Relaxed structures from a DFT study of SiHOC(CH3)(CHC(CH3)(O)) adsorbed on Cu(111)

They can include metastable forms and reference structures, such as a clean host or a free molecule. Learned potentials proposed many of the starting structures, and made any amorphous part.

A slab (C5Cu64H8O2Si), relaxed in rev-vdW-DF2 with the first 32 atoms held:
80
Lattice="10.2041 0 0 -5.102 8.837 0 0 0 25" pbc="T T F"
Cu 1.276 0.736 6
Cu 3.826 0.736 6
Cu 6.378 0.736 6
Cu 8.929 0.736 6
Cu 0 2.946 6
Cu 2.551 2.946 6
Cu 5.102 2.946 6
Cu 7.653 2.946 6
Cu -1.276 5.155 6
Cu 1.275 5.155 6
Cu 3.826 5.155 6
Cu 6.378 5.155 6
Cu -2.551 7.364 6
Cu 0 7.364 6
Cu 2.551 7.364 6
Cu 5.102 7.364 6
Cu 0 0 8.083
Cu 2.551 0 8.083
Cu 5.102 0 8.083
Cu 7.653 0 8.083
Cu -1.276 2.209 8.083
Cu 1.275 2.209 8.083
Cu 3.826 2.209 8.083
Cu 6.378 2.209 8.083
Cu -2.551 4.418 8.083
Cu 0 4.418 8.083
Cu 2.551 4.418 8.083
Cu 5.102 4.418 8.083
Cu -3.827 6.628 8.083
Cu -1.276 6.628 8.083
Cu 1.276 6.628 8.083
Cu 3.826 6.628 8.083
Cu -0.036 1.499 10.147
Cu 2.513 1.494 10.145
Cu 5.073 1.497 10.146
Cu 7.621 1.493 10.143
Cu 1.245 3.71 10.12
Cu -3.868 8.126 10.14
Cu -1.302 8.121 10.133
Cu 1.246 8.122 10.148
Cu 3.788 8.12 10.145
Cu -1.291 3.707 10.165
Cu 3.784 3.706 10.155
Cu 6.342 3.725 10.173
Cu -2.59 5.897 10.178
Cu -0.029 5.905 10.159
Cu 2.507 5.915 10.155
Cu 5.077 5.908 10.174
Cu -2.584 7.424 12.149
Cu 1.23 0.759 12.222
Cu 3.792 0.762 12.208
Cu 6.336 0.768 12.217
Cu 8.878 0.762 12.215
Cu -0.027 2.936 12.234
Cu 2.514 2.949 12.208
Cu 5.054 2.962 12.2
Cu 7.616 2.962 12.182
Cu -1.312 5.197 12.248
Cu 3.759 5.184 12.2
Cu -0.04 7.411 12.205
Cu 2.505 7.408 12.22
Cu 5.043 7.414 12.193
Cu 1.24 5.225 12.27
Cu 6.313 5.178 12.324
Si 1.074 3.833 14.097
O 6.24 5.725 14.445
H 7.891 2.601 14.614
H 2.18 3.45 15.039
C -1.653 5.753 15.018
C -2.99 6.323 14.962
H -0.813 6.448 15.094
C -1.383 4.423 15.217
O -0.1 4.025 15.329
H -4.149 8.11 15.26
H -2.368 8.367 15.287
C 7.835 3.333 15.446
H 6.807 3.7 15.516
C -3.186 7.687 15.572
H 8.123 2.785 16.357
H -3.165 7.598 16.671

A slab (C5Cu64H8O2Si), relaxed in rev-vdW-DF2 with the first 32 atoms held:
80
Lattice="10.2041 0 0 -5.102 8.837 0 0 0 25" pbc="T T F"
Cu 1.276 0.736 6
Cu 3.826 0.736 6
Cu 6.378 0.736 6
Cu 8.929 0.736 6
Cu 0 2.946 6
Cu 2.551 2.946 6
Cu 5.102 2.946 6
Cu 7.653 2.946 6
Cu -1.276 5.155 6
Cu 1.275 5.155 6
Cu 3.826 5.155 6
Cu 6.378 5.155 6
Cu -2.551 7.364 6
Cu 0 7.364 6
Cu 2.551 7.364 6
Cu 5.102 7.364 6
Cu 0 0 8.083
Cu 2.551 0 8.083
Cu 5.102 0 8.083
Cu 7.653 0 8.083
Cu -1.276 2.209 8.083
Cu 1.275 2.209 8.083
Cu 3.826 2.209 8.083
Cu 6.378 2.209 8.083
Cu -2.551 4.418 8.083
Cu 0 4.418 8.083
Cu 2.551 4.418 8.083
Cu 5.102 4.418 8.083
Cu -3.827 6.628 8.083
Cu -1.276 6.628 8.083
Cu 1.276 6.628 8.083
Cu 3.826 6.628 8.083
Cu -0.042 1.49 10.144
Cu 2.514 1.492 10.136
Cu 7.622 1.489 10.134
Cu 1.24 3.697 10.134
Cu 3.793 3.701 10.148
Cu 2.516 5.926 10.148
Cu 5.068 5.911 10.147
Cu -3.867 8.114 10.146
Cu -1.303 8.116 10.148
Cu 5.088 1.483 10.155
Cu -1.308 3.717 10.187
Cu 6.348 3.697 10.151
Cu -2.568 5.897 10.186
Cu -0.045 5.911 10.184
Cu 1.247 8.12 10.151
Cu 3.783 8.119 10.154
Cu 1.236 0.756 12.205
Cu 3.778 0.776 12.177
Cu 8.891 0.776 12.209
Cu -0.022 2.947 12.2
Cu 2.513 2.963 12.209
Cu 5.051 2.976 12.217
Cu 7.596 2.963 12.216
Cu 1.257 5.155 12.16
Cu 3.788 5.17 12.22
Cu 6.317 5.176 12.214
Cu -2.611 7.402 12.193
Cu -0.053 7.411 12.216
Cu 5.055 7.382 12.222
Cu 6.346 0.797 12.257
Cu -1.335 5.169 12.342
Cu 2.504 7.345 12.279
Si 2.335 8.74 14.119
O -0.786 4.967 14.381
H 4.526 1.594 14.828
H -1.846 7.254 14.877
H 8.583 0.19 15.046
H 1.924 5.627 15.013
C -0.189 5.892 14.991
C -0.762 7.221 15.03
C -0.14 8.404 15.332
O 1.195 8.522 15.397
H 3.134 0.698 15.522
C 4.221 0.836 15.574
C 1.079 5.551 15.723
H 1.023 4.505 16.05
H 4.499 1.234 16.563
H 1.283 6.223 16.564

A slab (C5Cu64H8O2Si), relaxed in rev-vdW-DF2 with the first 32 atoms held:
80
Lattice="10.2041 0 0 -5.102 8.837 0 0 0 25" pbc="T T F"
Cu 1.276 0.736 6
Cu 3.826 0.736 6
Cu 6.378 0.736 6
Cu 8.929 0.736 6
Cu 0 2.946 6
Cu 2.551 2.946 6
Cu 5.102 2.946 6
Cu 7.653 2.946 6
Cu -1.276 5.155 6
Cu 1.275 5.155 6
Cu 3.826 5.155 6
Cu 6.378 5.155 6
Cu -2.551 7.364 6
Cu 0 7.364 6
Cu 2.551 7.364 6
Cu 5.102 7.364 6
Cu 0 0 8.083
Cu 2.551 0 8.083
Cu 5.102 0 8.083
Cu 7.653 0 8.083
Cu -1.276 2.209 8.083
Cu 1.275 2.209 8.083
Cu 3.826 2.209 8.083
Cu 6.378 2.209 8.083
Cu -2.551 4.418 8.083
Cu 0 4.418 8.083
Cu 2.551 4.418 8.083
Cu 5.102 4.418 8.083
Cu -3.827 6.628 8.083
Cu -1.276 6.628 8.083
Cu 1.276 6.628 8.083
Cu 3.826 6.628 8.083
Cu -0.027 1.492 10.143
Cu 2.52 1.495 10.149
Cu -1.313 3.7 10.149
Cu 1.243 3.698 10.147
Cu 3.797 3.696 10.14
Cu -0.037 5.903 10.14
Cu 2.521 5.913 10.15
Cu 5.073 5.91 10.128
Cu -3.851 8.126 10.12
Cu -1.315 8.121 10.146
Cu 3.795 8.115 10.143
Cu 5.084 1.48 10.178
Cu 7.597 1.489 10.18
Cu 6.337 3.714 10.165
Cu -2.601 5.91 10.168
Cu 1.246 8.134 10.186
Cu 1.234 0.777 12.233
Cu 3.765 0.758 12.202
Cu 8.901 0.782 12.179
Cu -0.041 2.975 12.216
Cu 2.501 2.97 12.212
Cu 5.042 2.967 12.206
Cu 7.614 2.985 12.215
Cu -1.324 5.173 12.224
Cu 1.225 5.172 12.2
Cu 3.783 5.155 12.188
Cu -2.605 7.407 12.227
Cu -0.069 7.359 12.168
Cu 2.534 7.356 12.221
Cu 5.08 7.435 12.165
Cu 6.308 5.146 12.297
Cu 6.345 0.759 12.353
Si 5.957 6.582 14.101
O 6.089 0.427 14.398
H 3.444 8.636 14.575
C 2.774 7.839 14.918
C 1.391 8.25 15.03
H 3.203 4.558 15.136
H -3.142 6.771 15.101
O 4.713 6.588 15.289
C 3.377 6.66 15.294
H -0.114 6.765 15.304
H 1.65 5.359 15.485
C 2.723 5.379 15.694
C 0.383 7.551 15.902
H -0.39 8.275 16.186
H 2.895 5.185 16.766
H 0.823 7.087 16.792

A slab (C5Cu64H8O2Si), relaxed in rev-vdW-DF2 with the first 32 atoms held:
80
Lattice="10.2041 0 0 -5.102 8.837 0 0 0 25" pbc="T T F"
Cu 1.276 0.736 6
Cu 3.826 0.736 6
Cu 6.378 0.736 6
Cu 8.929 0.736 6
Cu 0 2.946 6
Cu 2.551 2.946 6
Cu 5.102 2.946 6
Cu 7.653 2.946 6
Cu -1.276 5.155 6
Cu 1.275 5.155 6
Cu 3.826 5.155 6
Cu 6.378 5.155 6
Cu -2.551 7.364 6
Cu 0 7.364 6
Cu 2.551 7.364 6
Cu 5.102 7.364 6
Cu 0 0 8.083
Cu 2.551 0 8.083
Cu 5.102 0 8.083
Cu 7.653 0 8.083
Cu -1.276 2.209 8.083
Cu 1.275 2.209 8.083
Cu 3.826 2.209 8.083
Cu 6.378 2.209 8.083
Cu -2.551 4.418 8.083
Cu 0 4.418 8.083
Cu 2.551 4.418 8.083
Cu 5.102 4.418 8.083
Cu -3.827 6.628 8.083
Cu -1.276 6.628 8.083
Cu 1.276 6.628 8.083
Cu 3.826 6.628 8.083
Cu -0.029 1.481 10.137
Cu 2.52 1.489 10.148
Cu 5.067 1.49 10.144
Cu 7.615 1.491 10.143
Cu -1.314 3.709 10.146
Cu -2.584 5.914 10.147
Cu 5.073 5.909 10.125
Cu -3.852 8.108 10.147
Cu 1.239 8.121 10.144
Cu 3.795 8.116 10.142
Cu 1.245 3.715 10.176
Cu 3.794 3.702 10.154
Cu 6.339 3.715 10.153
Cu -0.026 5.901 10.19
Cu 2.505 5.902 10.181
Cu -1.321 8.115 10.154
Cu 1.238 0.759 12.211
Cu 3.793 0.766 12.227
Cu 6.333 0.767 12.221
Cu 8.879 0.762 12.206
Cu -0.06 2.934 12.159
Cu 2.524 2.945 12.198
Cu 5.062 2.956 12.219
Cu 7.599 2.962 12.196
Cu -1.331 5.159 12.222
Cu 3.808 5.174 12.204
Cu 6.3 5.165 12.24
Cu -0.039 7.412 12.198
Cu 2.505 7.414 12.2
Cu 5.032 7.389 12.196
Cu 1.251 5.189 12.329
Cu -2.567 7.414 12.268
Si -3.736 6.59 14.085
O 1.399 4.672 14.344
H -0.656 6.121 14.638
C -0.795 5.102 15.018
H 5.586 7.399 14.992
H 6.802 3.169 15.108
C 0.421 4.328 15.063
H 0.35 2.221 15.375
C -2.066 4.767 15.411
O -3.021 5.708 15.373
H 8.356 2.638 15.799
C 7.609 3.435 15.816
C 0.625 3.127 15.946
H 1.694 3.047 16.178
H 7.149 3.5 16.815
H 0.033 3.158 16.868

A slab (C5Cu64H8O2Si), relaxed in rev-vdW-DF2 with the first 32 atoms held:
80
Lattice="10.2041 0 0 -5.102 8.837 0 0 0 25" pbc="T T F"
Cu 1.276 0.736 6
Cu 3.826 0.736 6
Cu 6.378 0.736 6
Cu 8.929 0.736 6
Cu 0 2.946 6
Cu 2.551 2.946 6
Cu 5.102 2.946 6
Cu 7.653 2.946 6
Cu -1.276 5.155 6
Cu 1.275 5.155 6
Cu 3.826 5.155 6
Cu 6.378 5.155 6
Cu -2.551 7.364 6
Cu 0 7.364 6
Cu 2.551 7.364 6
Cu 5.102 7.364 6
Cu 0 0 8.083
Cu 2.551 0 8.083
Cu 5.102 0 8.083
Cu 7.653 0 8.083
Cu -1.276 2.209 8.083
Cu 1.275 2.209 8.083
Cu 3.826 2.209 8.083
Cu 6.378 2.209 8.083
Cu -2.551 4.418 8.083
Cu 0 4.418 8.083
Cu 2.551 4.418 8.083
Cu 5.102 4.418 8.083
Cu -3.827 6.628 8.083
Cu -1.276 6.628 8.083
Cu 1.276 6.628 8.083
Cu 3.826 6.628 8.083
Cu -0.026 1.495 10.145
Cu 2.525 1.484 10.147
Cu 5.062 1.486 10.121
Cu 7.625 1.497 10.136
Cu -1.309 3.7 10.15
Cu -2.586 5.909 10.145
Cu 5.073 5.91 10.145
Cu 3.801 8.121 10.14
Cu 1.244 3.723 10.182
Cu 3.803 3.682 10.157
Cu 6.345 3.693 10.157
Cu -0.022 5.912 10.18
Cu 2.504 5.902 10.171
Cu -3.856 8.121 10.152
Cu -1.311 8.118 10.152
Cu 1.237 8.129 10.157
Cu 3.711 0.73 12.245
Cu 1.214 0.754 12.222
Cu 6.385 0.81 12.198
Cu 8.902 0.76 12.215
Cu -0.05 2.957 12.205
Cu 2.511 2.955 12.208
Cu 5.082 2.961 12.243
Cu 7.624 2.979 12.233
Cu -1.348 5.17 12.19
Cu 3.811 5.162 12.185
Cu 6.33 5.176 12.223
Cu -2.615 7.369 12.215
Cu -0.058 7.413 12.206
Cu 2.542 7.411 12.172
Cu 5.06 7.379 12.222
Cu 1.24 5.164 12.328
Si 5.011 1.083 14.058
O 1.012 5.885 14.239
H 3.508 4.717 14.839
O 0.47 8.522 14.931
H 4.772 2.054 15.186
C 1.798 5.927 15.229
H 2.075 3.802 15.334
C 2.645 4.721 15.534
C 1.418 8.342 15.836
H 7.435 1.426 15.878
C 1.984 7.099 16.032
C 6.99 0.707 16.59
H 3.031 4.72 16.561
H 2.721 7.026 16.831
H 6.147 1.221 17.076
H 7.744 0.443 17.34
